Relaxed structures: C2/c Cu6Sn5(100) on P63/mmc Os(0001)

1 cell of Cu6Sn5(100) on 11 of Os(0001), with [010] along [5-4-10]; the film is strained by +2.5% and −2.7% in the plane and +0.3% along its normal. The learned potential PET-MAD placed the film on the substrate, for up to three pairs of terminations. DFT then relaxed up to 6 Å on each side of the interface, with the rest of the substrate held and the rest of the film rigid, and the same atoms of each slab alone.

The interface (36 Cu, 66 Os and 30 Sn atoms), relaxed in r2SCAN+rVV10:
132
Lattice="-1.3642 7.0887 0 -9.5496 -2.3629 0 0 0 40.96" pbc="T T F"
Os -9.546 -0.785 6.713
Os -6.818 -0.785 6.713
Os -4.089 -0.785 6.713
Os -8.182 1.578 6.713
Os -5.454 1.578 6.713
Os -2.725 1.578 6.713
Os -9.546 3.941 6.713
Os -6.818 3.941 6.713
Os -4.089 3.941 6.713
Os -1.361 3.941 6.713
Os -2.725 6.304 6.713
Os -8.182 -1.574 8.8
Os -9.547 0.789 8.8
Os -6.818 0.789 8.8
Os -4.09 0.789 8.8
Os -1.361 0.789 8.8
Os -8.182 3.152 8.8
Os -5.454 3.152 8.8
Os -2.725 3.152 8.8
Os -6.818 5.515 8.8
Os -4.09 5.515 8.8
Os -1.361 5.515 8.8
Os -9.549 -0.787 10.98
Os -6.821 -0.787 10.98
Os -4.092 -0.787 10.98
Os -8.185 1.576 10.98
Os -5.456 1.576 10.98
Os -2.728 1.576 10.98
Os -9.549 3.939 10.98
Os -6.821 3.938 10.98
Os -4.092 3.938 10.98
Os -1.364 3.939 10.98
Os -2.728 6.301 10.98
Os -8.183 -1.583 13.168
Os -9.55 0.78 13.163
Os -6.818 0.782 13.169
Os -4.096 0.776 13.185
Os -1.37 0.774 13.169
Os -8.177 3.143 13.172
Os -5.455 3.142 13.174
Os -2.737 3.14 13.176
Os -6.818 5.501 13.175
Os -4.097 5.502 13.178
Os -1.367 5.502 13.169
Os -9.556 -0.788 15.277
Os -6.808 -0.785 15.303
Os -4.095 -0.795 15.325
Os -8.188 1.57 15.292
Os -5.468 1.579 15.324
Os -2.73 1.573 15.315
Os -9.54 3.93 15.29
Os -6.81 3.933 15.317
Os -4.097 3.937 15.327
Os -1.36 3.919 15.288
Os -2.733 6.288 15.311
Os -8.185 -1.561 17.343
Os -9.539 0.786 17.404
Os -6.847 0.797 17.407
Os -4.11 0.784 17.405
Os -1.341 0.774 17.392
Os -8.185 3.151 17.398
Os -2.725 3.16 17.415
Os -6.835 5.489 17.419
Os -4.099 5.51 17.441
Os -1.334 5.478 17.36
Os -5.448 3.164 17.453
Cu -9.483 -0.786 19.498
Cu -4.275 -0.669 19.52
Cu -8.458 1.859 19.645
Sn -2.735 1.583 19.694
Cu -1.26 3.794 19.672
Cu -3.889 3.984 19.712
Sn -8.639 4.732 19.693
Sn -2.296 6.124 19.744
Sn -5.834 1.488 19.885
Cu -6.238 4.089 19.969
Cu -5.84 -0.78 21.47
Sn -8.445 0.091 21.639
Cu -1.132 0.769 21.612
Sn -4.548 5.822 21.757
Cu -4.982 3.208 22.137
Cu -9.737 2.309 22.185
Sn -2.302 2.99 22.432
Sn -7.577 3.853 22.561
Sn -4.945 0.86 23.382
Sn -10.552 4.493 23.459
Cu -7.069 -0.889 23.66
Cu -2.345 0.373 23.669
Sn -8.445 1.304 24.538
Sn -4.16 4.765 24.523
Cu -6.101 2.89 24.612
Cu -1.417 4.409 24.588
Cu -8.462 -1.229 25.701
Cu -3.685 -0.045 25.702
Cu -6.267 0.519 25.716
Sn -1.588 1.948 25.668
Sn -7.152 5.046 25.737
Cu -2.47 6.474 25.689
Cu -7.322 2.582 26.814
Cu -2.637 4.102 26.793
Sn -4.58 2.229 26.886
Sn -9.841 3.332 26.868
Cu -5.019 -0.407 27.812
Cu -0.269 0.829 27.791
Sn -7.68 0.112 28.003
Sn -3.786 6.195 28.034
Sn -1.17 3.141 28.828
Sn -6.428 4.148 28.797
Cu -8.583 2.428 29.039
Cu -3.829 3.658 29.019
Sn -4.319 1.065 29.946
Cu -6.196 -0.879 29.998
Cu -1.563 0.722 29.954
Sn -9.975 4.627 29.986
Cu -9.903 2.105 31.125
Cu -2.621 2.81 31.071
Cu -5.14 3.393 31.135
Cu -7.763 3.813 31.102
Sn -7.252 1.24 31.205
Sn -3.087 5.394 31.155
Cu -7.5 -1.234 32.102
Cu -2.84 0.475 32.092
Sn -0.53 1.984 32.403
Sn -6.189 5.504 32.496
Cu -6.442 2.819 33.178
Cu -1.746 4.308 33.166
Sn -9.022 3.231 33.526
Sn -3.832 2.811 33.566
Cu -4.182 0.299 34.13
Cu -8.732 -1.588 34.205
Sn -2.904 6.543 34.244
Sn -6.831 0.349 34.27

The strained slab of C2/c Cu6Sn5(100) alone (36 Cu and 30 Sn atoms), relaxed in r2SCAN+rVV10:
66
Lattice="-1.3642 7.0887 0 -9.5496 -2.3629 0 0 0 28.8" pbc="T T F"
Sn -2.498 1.161 6.805
Sn -8.216 5.284 6.822
Cu -9.381 -1.412 7.177
Cu -4.56 -0.434 7.165
Sn -5.722 1.761 7.799
Sn -1.451 5.552 7.822
Cu -8.277 2.688 8.12
Cu -1.108 2.999 8.078
Cu -3.565 3.522 8.083
Cu -6.193 4.275 8.1
Sn -8.297 0.084 9.068
Cu -1.155 0.663 9.213
Sn -4.397 5.89 9.156
Cu -5.835 -0.748 9.252
Cu -9.746 2.168 10.094
Cu -4.963 3.302 10.139
Sn -2.341 2.765 10.408
Sn -7.591 3.9 10.393
Sn -4.952 0.821 11.095
Sn -10.605 4.482 11.129
Cu -7.173 -0.875 11.366
Cu -2.375 0.234 11.358
Sn -8.463 1.289 12.274
Cu -6.12 2.875 12.347
Cu -1.435 4.393 12.324
Sn -4.178 4.75 12.259
Cu -8.48 -1.245 13.436
Cu -3.703 -0.061 13.437
Sn -1.606 1.932 13.403
Cu -2.488 6.459 13.424
Cu -6.285 0.504 13.452
Sn -7.17 5.03 13.472
Cu -7.34 2.566 14.549
Cu -2.655 4.087 14.528
Sn -4.598 2.214 14.621
Sn -9.86 3.316 14.603
Cu -5.037 -0.422 15.548
Cu -0.287 0.813 15.526
Sn -7.698 0.097 15.739
Sn -3.804 6.18 15.77
Sn -6.446 4.132 16.532
Sn -1.188 3.125 16.563
Cu -8.601 2.412 16.774
Cu -3.847 3.643 16.755
Cu -6.214 -0.894 17.733
Cu -1.581 0.706 17.69
Sn -4.337 1.05 17.681
Sn -9.993 4.612 17.721
Cu -2.639 2.795 18.806
Cu -7.781 3.797 18.838
Sn -7.271 1.224 18.941
Cu -9.922 2.089 18.861
Cu -5.158 3.377 18.87
Sn -3.105 5.379 18.891
Cu -7.518 -1.249 19.838
Cu -2.858 0.46 19.828
Sn -0.548 1.968 20.139
Sn -6.207 5.488 20.232
Cu -6.461 2.803 20.914
Cu -1.764 4.292 20.902
Sn -3.85 2.796 21.302
Sn -9.04 3.216 21.262
Cu -8.75 -1.604 21.94
Cu -4.2 0.283 21.866
Sn -6.849 0.333 22.005
Sn -2.922 6.527 21.979

The strained slab of C2/c Cu6Sn5(100) alone (36 Cu and 30 Sn atoms), relaxed in r2SCAN+rVV10:
66
Lattice="-1.3642 7.0887 0 -9.5496 -2.3629 0 0 0 28.8" pbc="T T F"
Sn -9.127 -1.49 6.793
Sn -5.21 4.769 6.794
Cu -7.86 4.856 6.944
Cu -3.267 6.615 6.864
Sn -2.955 1.809 7.492
Sn -8.165 2.35 7.487
Cu -5.527 2.272 7.927
Cu -0.685 3.154 7.914
Sn -5.824 -0.439 8.646
Sn -1.919 5.453 8.684
Cu -9.167 4.644 9.002
Cu -4.481 6.31 8.984
Sn -8.932 -0.29 9.947
Cu -6.879 1.713 9.926
Cu -2.1 2.954 9.931
Sn -4.708 3.846 9.894
Cu -4.237 1.261 9.979
Cu -9.369 2.312 10.011
Sn -2.027 0.457 11.091
Sn -7.674 4.041 11.117
Cu -10.445 4.36 11.117
Cu -5.784 5.96 11.078
Cu -8.16 1.417 12.048
Cu -3.411 2.653 12.027
Sn -1.272 4.299 12.239
Sn -5.564 0.93 12.27
Sn -8.205 -1.117 13.033
Sn -4.311 4.965 13.064
Cu -6.97 5.482 13.255
Cu -2.175 6.615 13.275
Sn -2.15 1.75 14.202
Sn -7.414 2.848 14.187
Cu -9.356 0.973 14.275
Cu -4.672 2.492 14.252
Sn -4.842 0.031 15.331
Cu -9.522 -1.398 15.379
Sn -10.407 3.129 15.4
Cu -5.724 4.557 15.352
Cu -8.303 5.126 15.365
Cu -3.531 6.305 15.364
Sn -7.834 0.313 16.549
Cu -5.891 2.185 16.456
Cu -1.026 3.028 16.477
Sn -3.546 3.777 16.531
Cu -4.846 5.964 17.447
Cu -9.626 4.822 17.454
Sn -1.395 0.585 17.685
Sn -7.05 4.259 17.716
Sn -4.411 1.172 18.429
Sn -9.678 2.301 18.4
Cu -7.066 1.746 18.651
Cu -2.291 2.906 18.703
Cu -10.836 4.403 19.62
Cu -6.178 5.833 19.582
Sn -7.632 -0.826 19.691
Sn -3.727 5.002 19.763
Cu -5.821 0.809 20.703
Cu -8.476 1.548 20.72
Cu -3.761 2.392 20.7
Cu -1.367 4.44 20.73
Sn -1.057 1.884 20.932
Sn -6.364 3.322 20.86
Cu -2.606 6.482 21.648
Cu -7.433 5.545 21.683
Sn -3.759 -0.124 21.988
Sn -9.44 3.87 22.012

The interface (36 Cu, 66 Os and 30 Sn atoms), relaxed in r2SCAN+rVV10:
132
Lattice="-1.3642 7.0887 0 -9.5496 -2.3629 0 0 0 40.96" pbc="T T F"
Os -9.546 -0.785 6.542
Os -6.818 -0.785 6.542
Os -4.089 -0.785 6.542
Os -8.182 1.578 6.542
Os -5.454 1.578 6.542
Os -2.725 1.578 6.542
Os -9.546 3.941 6.542
Os -6.818 3.941 6.542
Os -4.089 3.941 6.542
Os -1.361 3.941 6.542
Os -2.725 6.304 6.542
Os -8.182 -1.574 8.629
Os -9.547 0.789 8.629
Os -6.818 0.789 8.629
Os -4.09 0.789 8.629
Os -1.361 0.789 8.629
Os -8.182 3.152 8.629
Os -5.454 3.152 8.629
Os -2.725 3.152 8.629
Os -6.818 5.515 8.629
Os -4.09 5.515 8.629
Os -1.361 5.515 8.629
Os -9.549 -0.787 10.81
Os -6.821 -0.787 10.81
Os -4.092 -0.787 10.81
Os -8.185 1.576 10.81
Os -5.456 1.576 10.81
Os -2.728 1.576 10.81
Os -9.549 3.939 10.81
Os -6.821 3.938 10.81
Os -4.092 3.938 10.81
Os -1.364 3.939 10.81
Os -2.728 6.301 10.81
Os -8.183 -1.586 13.003
Os -9.548 0.777 12.998
Os -6.821 0.782 13.002
Os -4.09 0.778 13.001
Os -1.364 0.778 12.999
Os -8.182 3.139 12.996
Os -5.453 3.136 13.003
Os -2.726 3.135 13.007
Os -6.822 5.498 13
Os -4.093 5.503 13.003
Os -1.362 5.5 13.001
Os -9.558 -0.793 15.134
Os -6.818 -0.781 15.133
Os -4.097 -0.79 15.123
Os -8.187 1.577 15.133
Os -5.444 1.56 15.144
Os -9.534 3.923 15.129
Os -6.822 3.924 15.142
Os -4.081 3.927 15.143
Os -1.362 3.922 15.133
Os -2.722 6.293 15.13
Os -2.73 1.561 15.158
Os -8.195 -1.613 17.193
Os -9.55 0.79 17.234
Os -6.837 0.809 17.233
Os -1.332 0.781 17.245
Os -5.43 3.114 17.235
Os -6.813 5.486 17.225
Os -4.111 5.534 17.196
Os -1.353 5.525 17.216
Os -4.084 0.78 17.264
Os -8.188 3.131 17.254
Os -2.733 3.131 17.267
Cu -4.169 -1.014 19.353
Sn -6.916 -0.671 19.422
Cu -10.565 4.601 19.375
Cu -8.489 1.626 19.497
Cu -3.981 2.352 19.484
Sn -2.826 4.993 19.471
Sn -1.094 2.178 19.672
Sn -6.468 3.451 19.703
Sn -3.582 0.526 21.318
Sn -9.14 3.478 21.339
Cu -8.502 -1.051 21.396
Cu -4.58 4.962 21.392
Cu -7.011 5.478 21.448
Cu -2.301 6.781 21.447
Cu -9.437 1.074 22.312
Cu -4.772 2.593 22.283
Sn -6.707 0.675 22.497
Sn -2.437 4.154 22.553
Cu -8.452 5.14 23.44
Cu -3.707 6.437 23.43
Sn -9.735 -1.354 23.68
Sn -5.831 4.648 23.684
Sn -3.243 1.631 24.424
Sn -8.502 2.638 24.393
Cu -5.903 2.148 24.615
Cu -1.107 3.281 24.635
Sn -6.346 -0.486 25.546
Cu -3.604 -0.842 25.612
Cu -9.652 4.728 25.635
Sn -2.446 5.505 25.561
Cu -4.656 1.223 26.712
Cu -7.236 1.792 26.725
Cu -9.818 2.357 26.739
Cu -2.464 2.971 26.724
Sn -5.139 3.786 26.691
Sn -9.339 -0.205 26.76
Cu -4.823 -1.149 27.816
Cu -1.323 6.782 27.837
Sn -2.478 0.443 27.891
Sn -8.131 4.067 27.909
Cu -8.569 1.431 28.836
Cu -3.82 2.666 28.814
Sn -1.681 4.313 29.026
Sn -5.973 0.944 29.058
Sn -8.598 -1.068 29.788
Sn -4.706 4.969 29.83
Cu -7.351 5.547 30
Cu -2.541 6.604 30.046
Sn -2.624 1.697 31
Cu -5.106 2.49 31.026
Sn -7.902 2.936 30.968
Cu -9.775 1.051 31.064
Cu -0.361 0.993 32.018
Cu -6.125 4.596 32.034
Cu -7.348 -1.805 32.06
Cu -3.942 6.236 32.056
Sn -5.343 0.083 32.331
Sn -1.362 5.476 32.473
Cu -6.464 2.356 33.162
Cu -1.51 2.903 33.157
Sn -4.012 3.566 33.442
Sn -8.349 0.539 33.469
Cu -8.732 -2.026 34.101
Cu -5.235 5.856 34.093
Sn -1.849 0.469 34.355
Sn -7.526 4.566 34.444

The strained slab of C2/c Cu6Sn5(100) alone (36 Cu and 30 Sn atoms), relaxed in r2SCAN+rVV10:
66
Lattice="-1.3642 7.0887 0 -9.5496 -2.3629 0 0 0 28.8" pbc="T T F"
Sn -6.996 -1.118 6.69
Sn -3.172 5.542 6.767
Cu -10.66 4.763 7.039
Cu -5.811 5.595 7.07
Sn -0.959 2.307 7.634
Sn -6.172 3.014 7.606
Cu -8.043 1.183 7.998
Cu -3.444 3.019 7.992
Sn -3.601 0.43 8.703
Sn -9.222 3.424 8.786
Cu -8.389 -1.054 9.097
Cu -4.622 4.899 9.122
Cu -7.183 5.311 9.086
Cu -2.361 6.753 9.098
Cu -9.436 1.019 10.11
Cu -4.765 2.479 10.057
Sn -2.352 4.213 10.144
Sn -6.628 0.58 10.181
Cu -8.523 5.049 11.133
Cu -3.787 6.387 11.082
Sn -0.248 0.937 11.312
Sn -5.914 4.584 11.353
Sn -3.294 1.569 12.097
Sn -8.553 2.576 12.066
Cu -5.954 2.087 12.288
Cu -1.158 3.219 12.308
Sn -6.397 -0.547 13.219
Sn -2.497 5.443 13.234
Cu -3.655 -0.904 13.284
Cu -9.704 4.666 13.308
Sn -9.39 -0.267 14.433
Cu -4.707 1.162 14.385
Cu -7.287 1.731 14.398
Cu -9.869 2.295 14.412
Cu -2.515 2.91 14.397
Sn -5.19 3.724 14.364
Cu -6.239 5.878 15.489
Cu -1.374 6.721 15.509
Sn -2.53 0.382 15.564
Sn -8.182 4.006 15.582
Cu -8.62 1.369 16.508
Cu -3.871 2.605 16.487
Sn -6.024 0.882 16.73
Sn -1.732 4.251 16.699
Sn -8.649 -1.129 17.461
Sn -4.757 4.907 17.503
Cu -7.402 5.485 17.673
Cu -2.592 6.542 17.718
Sn -7.953 2.874 18.641
Cu -9.826 0.989 18.737
Sn -2.675 1.636 18.673
Cu -5.157 2.428 18.699
Cu -0.412 0.931 19.691
Cu -6.176 4.535 19.707
Cu -8.763 5.222 19.733
Cu -3.993 6.174 19.729
Sn -5.394 0.022 20.003
Sn -1.413 5.414 20.146
Cu -6.515 2.294 20.835
Cu -1.561 2.841 20.83
Sn -8.4 0.478 21.142
Sn -4.063 3.504 21.115
Cu -8.783 -2.087 21.774
Cu -5.286 5.794 21.766
Sn -1.9 0.408 22.027
Sn -7.577 4.505 22.117
